Relaxed surfaces of TaAlSr2O6 (Fm-3m)

Miller indices refer to the conventional cell with roughly a = 7.8 Å. A slab's termination, or an adsorbate's site, needn't be the most stable one. Unless it was free, the lattice is the bulk crystal's, which may come from another functional.

A (311) slab (10 Al, 60 O, 20 Sr and 10 Ta atoms), relaxed in r2SCAN with the first 38 atoms held:
100
Lattice="9.5375 0 0 3.1792 10.5441 0 0 0 27.1398" pbc="T T F"
Sr 4.769 1.438 11.809
O 9.51 1.421 11.799
O 5.55 4.078 11.839
O 10.319 4.103 11.799
Sr 6.358 6.71 11.809
O 11.1 6.693 11.799
O 7.139 9.35 11.839
O 11.908 9.375 11.799
Ta 1.59 2.396 12.396
Ta 3.179 7.668 12.396
O 2.398 0.69 12.993
O 7.167 0.715 12.953
O 3.206 3.371 12.993
Sr 7.948 3.355 12.983
O 3.988 5.962 12.993
O 8.756 5.987 12.953
O 4.796 8.643 12.993
Sr 9.537 8.627 12.983
Al 4.769 4.313 13.57
Al 6.358 9.586 13.57
O 5.55 2.665 14.147
O 6.331 5.256 14.147
O 7.139 7.937 14.147
O 7.921 10.528 14.147
Sr 0 0 14.157
O 10.319 2.64 14.187
Sr 1.59 5.272 14.157
O 11.908 7.912 14.187
Ta 6.358 0.959 14.744
Ta 7.948 6.231 14.744
Sr 3.179 1.917 15.331
O 7.975 1.934 15.341
O 3.988 4.549 15.301
O 8.756 4.524 15.341
Sr 4.769 7.189 15.331
O 9.565 7.206 15.341
O 5.577 9.821 15.301
O 10.346 9.796 15.341
O 8.599 0.275 6.711
Ta 3.45 10.197 7.885
O 3.831 8.287 8.011
O 1.72 0.729 8.254
Sr 6.585 0.954 8.292
O 2.413 3.355 8.426
O 7.399 3.623 8.35
O 8.979 8.737 8.362
Sr 8.067 6.206 8.472
Al 3.163 1.909 8.997
Al 4.894 7.284 9.083
O 5.473 5.614 9.242
O 4.096 0.325 9.313
Sr 9.755 3.155 9.271
O 4.83 2.755 9.414
O 6.353 8.174 9.39
O 11.991 10.533 9.427
O 10.202 5.622 9.49
Sr 11.008 7.959 9.574
Ta 6.375 3.801 9.947
Ta 8.014 9.167 9.937
Sr 3.085 4.711 10.332
O 3.926 7.432 10.547
O 7.231 2.109 10.587
O 9.606 10.123 10.638
O 2.438 1.993 10.67
O 7.875 4.91 10.683
O 8.706 7.46 10.725
Sr 4.88 10.104 10.826
Al 9.509 5.761 11.215
Al 7.956 0.494 11.265
Al 9.566 2.866 15.925
Al 11.119 8.133 15.875
Sr 7.837 9.067 16.314
O 0.832 1.167 16.415
O 1.663 3.717 16.457
O 7.099 6.634 16.47
O 3.111 9.049 16.502
O 5.612 1.195 16.593
O 2.306 6.518 16.553
Sr 6.453 3.916 16.808
Ta 3.163 4.826 17.193
Ta 4.702 10.004 17.203
Sr 8.067 0.668 17.566
O 8.873 3.005 17.65
O 3.184 0.453 17.75
O 4.708 5.872 17.725
O 10.263 8.638 17.713
O 5.442 8.302 17.827
O 4.065 3.013 17.898
Sr 9.32 5.472 17.869
Al 4.643 1.343 18.057
Al 6.375 6.718 18.142
Sr 1.47 2.421 18.668
O 7.125 5.272 18.714
O 2.138 5.004 18.79
Sr 2.953 7.673 18.848
O 3.737 10.434 18.777
O 7.817 7.898 18.886
O 5.706 0.34 19.129
Ta 9.266 8.974 19.255
O 10.476 8.352 20.429
